Relaxed structures: amorphous Nb58Bi34Si8 oxide

A learned potential made each cell by melting and quenching, and DFT then relaxed it at 0 K.

A cell of the glass, with its volume free (Bi11Nb19O70Si3), relaxed in r2SCAN+rVV10:
103
Lattice="11.4757 0 0 0 11.4757 0 0 0 11.4757" pbc="T T T"
O 6.192 7.641 0.032
O 11.377 0.389 0.101
O 2.585 1.128 0.148
Nb 0.9 1.943 0.055
O 1.962 3.787 0.068
O 3.837 6.409 0.075
Bi 4.218 4.192 0.189
O 1.864 9.788 0.229
Bi 11.147 9.714 0.261
Nb 2.481 7.796 0.644
Si 9.096 5.081 1.111
O 10.71 5.312 1.163
O 1.716 6.055 1.16
Bi 8.244 1.474 1.266
O 8.939 3.498 1.345
O 5.953 5.138 1.339
O 4.18 10.959 1.396
Nb 6.948 6.923 1.621
O 8.176 8.421 1.72
O 0.379 2.501 1.828
O 0.717 8.311 1.831
O 10.037 10.318 1.983
O 4.016 3.472 2.348
O 3.266 8.369 2.324
O 8.358 5.772 2.408
O 7.495 10.921 2.369
Si 8.627 9.75 2.522
O 6.672 2.036 2.615
O 5.943 7.266 3.107
O 1.801 10.635 3.059
Bi 10.855 3.864 3.194
Nb 3.822 10.643 3.223
Bi 2.432 2.323 3.311
Bi 5.855 4.094 3.266
O 1.425 4.432 3.538
Nb 1.416 8.824 3.505
O 5.293 9.619 3.731
O 9.02 1.259 3.88
O 4.18 0.793 4.06
O 8.75 9.425 4.138
Bi 6.908 0.538 4.201
O 4.243 5.734 4.222
Nb 4.347 7.83 4.239
O 2.185 7.121 4.358
O 11.326 8.792 4.508
O 0.1 2.142 4.567
O 3.061 9.339 4.649
Nb 2.532 5.266 4.867
O 3.156 3.361 5.104
O 10.839 5.692 5.235
Si 9.997 9.404 5.184
O 6.228 2.648 5.262
Nb 10.136 1.357 5.42
O 10.367 10.943 5.603
O 9.466 3.284 5.725
O 4.979 7.837 5.89
O 7.813 4.946 6.192
O 8.264 1.26 6.439
Nb 9.855 5.029 6.544
O 2.148 0.699 6.641
Bi 4.042 1.796 6.564
Nb 7.496 3.024 6.563
O 9.644 8.654 6.552
O 2.31 5.517 6.713
O 5.196 5.314 6.985
Bi 6.816 6.985 6.95
O 5.007 11.209 7.082
O 10.921 1.439 7.435
O 7.29 9.404 7.552
O 11.084 4.256 7.779
O 9.201 6.385 7.819
O 6.346 2.573 8.044
Nb 3.79 5.029 8.102
Bi 9.315 10.124 8.079
Nb 1.191 0.267 8.169
O 3.451 3.213 8.165
O 0.201 10.199 8.242
O 8.717 3.338 8.395
Nb 5.854 10.354 8.406
Bi 1.244 7.044 8.52
O 3.353 6.956 8.712
O 5.157 8.624 8.744
Nb 10.634 2.755 8.911
O 7.321 0.076 9.05
O 6.931 6.779 9.131
O 2.536 11.186 9.347
O 0.856 1.755 9.434
Nb 7.592 1.89 9.417
O 1.644 5.183 9.436
O 4.926 5.264 9.67
Nb 8.929 6.778 9.662
O 9.279 8.589 9.717
O 9.411 1.51 9.874
O 10.592 6.05 10.045
Nb 5.017 7.246 10.061
O 5.054 10.958 10.14
O 11.118 3.473 10.646
O 1.131 7.409 10.665
O 3.813 8.729 10.914
O 6.903 2.23 11.072
Nb 3.443 10.808 11.072
Nb 0.746 5.307 11.192
O 8.336 5.901 11.387

A cell of the glass, with its volume free (Bi11Nb19O68Si2), relaxed in r2SCAN+rVV10:
100
Lattice="11.5177 0 0 0 11.5177 0 0 0 11.5177" pbc="T T T"
O 10.086 2.307 0.14
O 4.664 2.536 0.287
Bi 2.136 7.27 0.254
O 7.459 2.1 0.358
O 7.464 7.413 0.49
O 3.06 0.063 0.603
Bi 8.918 0.334 0.842
O 7.652 4.707 0.951
Nb 8.943 8.449 1.035
Nb 1.255 10.875 0.955
O 1.16 9.114 1.274
O 11.132 0.166 1.378
O 2.1 3.346 1.532
O 5.171 4.93 1.5
O 0.951 6.094 1.499
O 10.195 4.348 1.655
Nb 6.367 6.334 1.709
O 10.03 7.296 1.971
O 5.156 7.649 1.989
O 8.435 9.891 2.011
Bi 6.016 2.98 2.138
Bi 11.093 2.395 2.18
O 9.123 1.549 2.636
Nb 11.071 5.756 2.667
O 1.852 11.443 2.863
Bi 3.623 8.63 3.212
O 4.1 2.812 3.269
Nb 2.597 3.82 3.405
O 3.252 5.552 3.441
O 7.243 6.211 3.363
O 0.558 4.32 3.601
O 5.122 10.007 3.804
O 6.357 1.142 3.952
O 7.72 3.722 4.072
O 9.701 5.549 4.086
O 0.386 7.122 4.056
O 1.585 2.188 4.439
Si 8.152 5.274 4.366
Nb 1.826 0.277 4.656
Bi 8.466 1.828 4.808
O 2.326 9.739 4.776
O 11.372 0.095 4.89
O 4.134 7.567 4.939
Nb 5.378 11.451 4.907
O 3.69 0.624 5.239
O 10.449 2.756 5.299
O 5.373 4.88 5.263
Nb 3.825 5.775 5.407
O 2.49 4.295 5.458
Nb 0.57 3.449 5.807
Nb 11.4 7.071 5.783
O 9.601 7.666 5.756
O 7.876 5.702 5.931
O 0.036 5.276 6.262
O 1.819 7.334 6.45
Nb 10.879 10.825 6.534
O 9.05 11.027 6.547
O 6.341 11.257 6.511
O 0.047 9.054 6.614
Nb 2.325 9.155 6.604
O 1.627 11.114 6.649
O 7.089 8.635 6.666
O 7.908 2.831 6.886
O 4.115 9.266 7.107
O 0.978 2.435 7.233
Bi 6.594 4.581 7.247
Nb 8.377 7.492 7.247
O 4.076 5.745 7.354
Nb 7.396 10.322 7.899
O 10.396 6.959 8.145
Bi 9.313 2.209 8.34
O 10.428 4.091 8.316
O 7.525 6.237 8.347
O 11.116 11.509 8.271
O 8.825 9.085 8.406
O 2.157 9.366 8.628
O 1.456 5.143 8.692
Bi 1.737 0.631 8.842
O 5.967 9.589 8.938
O 7.713 0.307 9.022
Nb 3.259 5.403 9.017
Nb 11.095 5.566 9.139
Nb 4.096 9.11 9.108
O 4.07 3.811 9.429
O 3.85 7.263 9.489
Bi 11.229 9.12 9.505
O 3.885 11.302 9.543
O 8.149 3.37 9.729
Bi 6.169 1.682 10.233
O 0.569 7.23 10.304
O 1.882 2.303 10.451
O 0.914 10.822 10.561
O 10.021 5.249 10.67
O 2.787 5.246 11.034
O 4.039 9.362 11.081
O 9.834 9.299 11.164
Si 4.212 10.995 11.152
Nb 3.016 3.347 11.385
Nb 8.921 3.855 11.463
O 5.716 11.495 11.453

A cell of the glass, with its volume free (Bi11Nb19O70Si3), relaxed in r2SCAN+rVV10:
103
Lattice="11.8422 0 0 0 11.8422 0 0 0 11.8422" pbc="T T T"
Bi 10.473 10.583 0.025
O 6.933 6.367 0.314
Nb 4.82 11.752 0.376
O 1.716 4.742 0.478
Nb 11.073 5.291 0.663
O 11.325 3.385 0.793
Bi 3.848 8.344 0.764
O 8.677 11.423 0.79
O 3.833 1.46 0.886
O 3.629 10.452 0.983
Nb 4.234 3.346 1.246
O 9.4 5.547 1.24
O 9.478 9.001 1.328
Nb 7.59 9.698 1.429
Bi 7.951 1.441 1.51
O 6.236 11.181 1.518
O 5.91 3.224 1.712
O 4.013 5.305 1.733
O 11.369 10.946 1.908
Bi 11.801 1.237 1.961
O 2.21 7.421 2.008
O 6.736 8.257 2.237
Nb 2.246 5.646 2.304
O 0.118 5.605 2.45
Bi 7.672 6.276 2.493
O 9.873 1.771 2.6
O 2.742 3.249 2.664
Bi 10.227 9.077 3.397
O 8.328 10.153 3.361
O 9.251 7.246 3.467
O 7.565 0.893 3.646
Si 1.923 2.822 3.993
O 0.382 3.28 3.967
O 2.073 5.428 4.165
O 2.089 1.189 4.281
Nb 11.62 5.272 4.408
O 9.945 4.607 4.532
Bi 9.267 2.48 4.761
Nb 7.765 11.28 4.843
O 11.616 7.05 5.086
O 5.855 11.034 5.191
O 2.593 3.246 5.432
O 9.527 11.488 5.491
O 7.282 3.5 5.667
Nb 2.944 1.138 6.021
O 4.652 5.122 6.02
O 7.783 9.474 6.002
O 4.679 1.883 6.213
O 7.553 0.957 6.321
O 0.504 5.005 6.276
Nb 2.821 5.034 6.303
O 2.288 6.881 6.318
O 3.496 11.235 6.308
O 10.635 2.065 6.452
Si 5.045 10.638 6.525
O 7.002 6.767 6.659
Nb 6.422 2.39 6.787
O 4.851 9.078 6.817
Nb 0.537 7.086 6.948
O 11.637 8.825 6.968
O 1.792 1.445 7.379
Nb 8.057 8.359 7.401
O 9.45 6.905 7.512
Bi 9.647 0.437 7.634
Nb 5.744 5.803 7.552
Bi 0.322 3.018 7.772
O 5.627 11.406 7.861
O 5.886 3.88 8.043
O 2.615 4.388 7.998
O 9.437 9.548 8.12
O 4.314 6.743 8.174
Si 11.051 9.668 8.24
O 11.45 11.217 8.156
O 1.752 8.063 8.428
O 7.044 1.838 8.699
O 11.726 6.308 8.654
Bi 3.939 8.747 8.738
O 8.726 4.376 8.793
O 6.878 8.531 8.812
O 10.708 2.003 9.121
Nb 9.757 5.904 9.098
O 6.528 5.882 9.405
Nb 6.46 0.111 9.576
O 11.486 8.997 9.679
O 8.043 11.256 9.756
Bi 7.039 3.655 9.998
O 1.043 3.156 10.112
O 2.235 6.138 10.118
O 8.882 6.988 10.233
Nb 0.998 7.695 10.198
O 4.952 10.942 10.498
Nb 2.341 4.378 10.567
O 10.652 4.677 10.597
Nb 6.809 7.388 10.656
O 4.956 7.852 10.685
Nb 10.623 2.648 10.874
O 6.186 1.157 11.217
O 8.83 2.577 11.231
O 4.067 3.768 11.174
O 2.234 8.649 11.172
O 7.313 9.092 11.537
O 11.762 6.858 11.587
O 11.16 0.985 11.745

A cell of the glass, with its volume free (Bi11Nb19O68Si2), relaxed in r2SCAN+rVV10:
100
Lattice="11.3694 0 0 0 11.3694 0 0 0 11.3694" pbc="T T T"
Nb 11.286 8.545 0.125
O 0.932 4.189 0.286
O 1.099 10.151 0.266
Bi 9.069 1.586 0.386
O 6.433 9.495 0.383
O 6.832 4.342 0.514
O 5.925 1.42 0.628
Nb 8.024 8.295 0.564
Nb 1.314 2.495 0.802
Nb 5.395 3.185 0.855
O 3.238 2.719 1.234
O 10.876 1.927 1.511
O 8.328 6.717 1.524
O 8.328 11.216 1.509
O 9.992 8.82 1.596
O 1.301 8.226 1.73
O 3.907 9.892 1.754
Nb 2.113 10.129 2.011
Bi 5.978 11.08 1.985
O 1.914 0.682 2.103
O 7.584 2.418 2.64
O 7.694 8.871 2.609
O 4.848 3.844 2.674
O 10.969 11.033 2.677
O 1.265 2.993 2.795
Bi 1.085 6.298 2.862
Nb 9.315 10.183 2.897
O 4.503 1.156 3.114
O 6.124 6.144 3.115
Nb 3.245 2.406 3.236
Nb 7.764 7.002 3.384
Nb 0.27 1.325 3.513
O 3.145 6.37 3.523
O 9.248 5.999 3.838
O 1.838 9.861 3.83
Nb 4.599 5.323 4.031
O 8.511 0.164 4.15
O 10.194 2.171 4.221
Nb 8.102 2.111 4.304
O 0.476 7.52 4.421
O 9.822 9.322 4.533
O 1.932 1.571 4.566
O 3.416 3.805 4.672
O 0.309 4.865 4.951
O 7.299 7.869 5.023
O 8.413 3.85 5.134
Nb 0.58 9.185 5.187
O 0.082 11.262 5.216
O 6.558 1.746 5.373
O 4.011 0.295 5.541
Nb 9.905 5.076 5.495
O 5.297 5.588 5.685
O 6.544 10.297 5.898
Si 6.908 8.753 6.329
Bi 9.409 10.748 6.298
O 9.466 6.581 6.392
O 2.014 9.031 6.356
Nb 5.467 0.416 6.52
Bi 1.984 4.18 6.509
Bi 1.943 0.593 6.563
O 0.611 2.439 6.868
O 10.871 9.169 6.902
O 8.733 1.771 7.142
O 3.184 6.428 7.143
O 5.679 8.009 7.052
O 3.197 2.349 7.152
Bi 6.97 3.441 7.347
O 10.125 4.192 7.288
O 8.179 9.019 7.303
Nb 4.995 6.364 7.757
O 5.673 1.847 7.891
Nb 10.331 2.386 7.9
O 4.878 4.371 7.999
O 4.661 10.807 7.994
O 0.51 6.633 8.098
O 11.005 0.419 8.153
Bi 9.852 7.723 8.175
Bi 2.127 8.001 8.25
O 6.871 5.91 8.525
Nb 3.875 2.94 8.898
O 2.153 10.868 8.876
O 2.289 3.901 9.026
Si 3.735 11.022 9.312
O 7.54 3.494 9.437
O 4.405 7.098 9.372
O 0.138 9.206 9.61
O 10.375 2.768 9.697
O 3.848 1.211 9.775
Bi 0.109 4.986 9.771
Nb 0.344 11.168 9.819
Nb 7.514 5.214 10.191
O 9.289 5.577 10.201
O 4.017 9.861 10.37
O 4.632 3.675 10.62
O 10.108 0.028 10.743
O 1.188 1.326 10.699
O 9.358 8.491 10.655
O 6.816 7.126 10.919
O 0.375 6.85 11.054
Bi 4.758 8.143 11.299

A cell of the glass, with its volume free (Bi11Nb19O70Si3), relaxed in r2SCAN+rVV10:
103
Lattice="11.6317 0 0 0 11.6317 0 0 0 11.6317" pbc="T T T"
O 11.492 8.147 0.163
Nb 3.133 4.645 0.464
O 6.072 7.439 0.814
Nb 1.02 2.132 0.901
O 7.51 4.885 0.996
O 8.049 9.685 1.348
O 4.805 4.632 1.394
O 2.831 8.277 1.428
O 2.84 2.838 1.517
Bi 8.08 7.53 1.499
Bi 6.473 11.138 1.618
Nb 9.242 2.384 1.741
O 2.079 5.523 1.699
O 9.539 0.611 1.783
O 7.275 2.32 1.889
O 11.272 2.757 1.883
Nb 4.614 7.924 1.887
Bi 0.987 7.426 2.025
O 1.674 0.789 2.123
Nb 6.22 3.855 2.373
O 5.345 9.441 2.679
O 4.282 0.109 2.975
Nb 3.312 1.621 2.993
O 4.84 2.78 3.233
O 9.262 3.406 3.411
O 4.675 6.855 3.356
O 0.789 9.38 3.385
O 9.955 6.372 3.576
O 7.703 7.828 3.616
O 7.283 11.235 3.708
O 6.848 4.832 3.763
O 9.747 9.776 4.01
Bi 11.49 11.281 3.987
O 1.811 6.981 4.271
O 2.295 1.847 4.584
Nb 9.787 4.706 4.677
Nb 9.476 7.867 4.787
Bi 5.038 10.416 4.79
O 11.535 4.427 4.867
Bi 6.18 6.63 4.945
Bi 2.159 4.937 5.049
O 3.201 9.389 5.016
Nb 1.488 8.673 5.074
Nb 8.434 10.861 5.084
O 9.711 0.496 5.396
O 11.154 7.951 5.448
O 4.401 5.4 5.741
O 8.844 6.288 5.81
O 0.781 10.56 5.76
O 4.189 0.722 6.043
Si 2.907 1.75 6.127
O 8.421 9.139 6.098
O 6.049 2.667 6.234
O 5.798 8.704 6.266
O 6.972 11.453 6.314
O 9.191 3.954 6.401
O 3.295 3.278 6.466
O 1.446 5.648 6.919
Nb 5.105 4.166 7.001
O 1.513 8.435 6.994
O 1.835 1.164 7.14
O 6.743 5.11 7.057
Nb 5.915 1.066 7.326
Bi 2.133 10.752 7.592
Nb 7.029 8.711 7.733
Nb 8.664 5.403 7.764
Bi 9.314 1.833 7.884
O 8.222 7.36 7.974
O 10.495 5.806 8.138
Nb 0.876 6.965 8.115
O 4.973 11.398 8.421
O 4.957 2.609 8.475
O 7.227 1.246 8.628
O 4.465 5.219 8.58
O 11.417 2.095 8.691
O 11.188 8.224 8.81
O 2.71 7.483 8.863
O 5.644 7.941 8.932
O 7.333 10.107 8.898
O 8.974 3.705 8.99
O 0.8 11.116 9.146
O 9.915 0.27 9.533
Nb 4.269 6.795 9.46
Si 11.497 0.716 9.567
O 7.668 5.664 9.57
Bi 11.304 4.235 9.901
O 0.768 6.17 9.88
Si 5.059 2.669 10.112
Nb 6.108 11.216 10.059
Nb 10.526 7.446 10.421
O 6.453 3.408 10.554
O 5.165 1.176 10.729
O 3.793 3.468 10.663
O 9.037 8.511 10.686
Nb 8.014 4.4 10.866
O 9.9 5.646 10.997
O 0.285 1.106 11.122
O 7.645 0.036 11.189
O 3.796 6.275 11.223
O 5.385 10.11 11.273
O 1.31 3.743 11.441
Bi 9.452 10.611 11.484
O 9.331 3.016 11.582

A cell of the glass, with its volume free (Bi11Nb19O70Si3), relaxed in r2SCAN+rVV10:
103
Lattice="11.5225 0 0 0 11.5225 0 0 0 11.5225" pbc="T T T"
Bi 9.972 2.878 0.04
O 3.909 7.418 0.024
O 3.617 1.604 0.081
Nb 4.637 3.324 0.073
Nb 5.804 7.881 0.207
O 10.025 6.69 0.28
O 7.325 6.782 0.323
O 11.208 9.618 0.25
O 2.751 4.27 0.424
Bi 9.078 9.387 0.448
O 0.025 4.497 0.467
O 8.44 4.334 0.579
O 5.375 4.99 0.756
O 1.304 7.05 1.083
Si 1.386 3.982 1.214
O 9.052 11.429 1.172
Nb 11.238 6.348 1.673
O 1.109 2.489 1.772
Nb 7.052 5.067 1.811
Bi 3.287 6.367 1.851
O 4.406 10.979 1.855
O 5.561 8.267 2.032
O 4.589 2.694 2.167
O 9.852 2.259 2.459
O 1.355 4.971 2.539
Bi 3.041 1.271 2.586
O 3.089 8.411 2.592
O 7.042 3.545 2.787
O 8.206 6.133 2.836
O 10.822 7.905 2.812
O 8.315 9.064 2.8
Nb 8.993 0.681 2.863
O 7.109 0.858 3.019
Nb 4.589 9.644 3.015
O 10.495 5.15 3.096
O 5.652 5.834 3.191
Bi 1.249 9.216 3.387
O 10.185 10.755 3.592
Nb 5.919 2.135 3.782
Bi 0.168 3.217 3.819
Nb 9.511 8.866 4.085
O 2.392 2.795 4.25
O 4.483 1.103 4.312
O 5.864 10.075 4.301
O 3.076 10.164 4.395
Nb 9.102 5.514 4.462
O 0.478 0.938 4.634
O 1.523 7.507 4.603
O 9.27 1.099 4.897
O 4.599 4.097 4.944
Nb 5.619 5.821 5.039
O 6.544 7.599 5.03
O 7.429 5.014 5.174
O 9.484 7.184 5.152
O 11.231 9.461 5.327
O 6.785 2.299 5.364
Si 3.094 3.662 5.42
O 9.897 4.007 5.371
O 4.028 6.832 5.49
O 8.495 9.845 5.492
Nb 10.845 11.466 5.55
O 2.046 4.945 5.615
Nb 6.744 9.226 5.829
Nb 2.23 6.789 6.166
Bi 3.277 10.875 6.418
Bi 8.604 2.535 6.452
O 0.974 10.919 6.796
O 3.197 2.98 6.887
O 5.36 10.138 6.864
O 5.975 5.817 7.124
O 0.504 7.333 7.113
O 2.57 8.797 7.117
O 10.207 0.846 7.213
Nb 0.369 9.174 7.426
O 7.145 8.358 7.536
O 10.212 9.861 7.84
O 2.82 6.014 8.025
O 7.63 0.313 8.197
O 6.777 2.999 8.194
Nb 6.761 6.652 8.507
Bi 2.496 3.903 8.629
Nb 9.491 11.461 8.877
O 2.575 1.184 8.954
Bi 6.199 10.088 9.016
O 8.7 6.991 9.104
Bi 3.055 7.979 9.415
O 0.897 9.305 9.36
Nb 6.915 1.823 9.466
O 5.448 7.615 9.534
O 3.91 10.012 9.462
O 5.36 0.606 9.619
O 4.243 3.709 9.799
O 7.071 5.235 9.75
O 8.834 1.648 9.904
O 9.855 4.362 9.871
O 8.682 10.162 9.943
O 11.107 0.048 9.959
Nb 3.392 0.292 10.216
Nb 8.819 5.738 10.479
Si 0.494 10.362 10.602
O 1.915 10.935 11.146
O 6.329 2.578 11.182
O 6.405 9.525 11.301
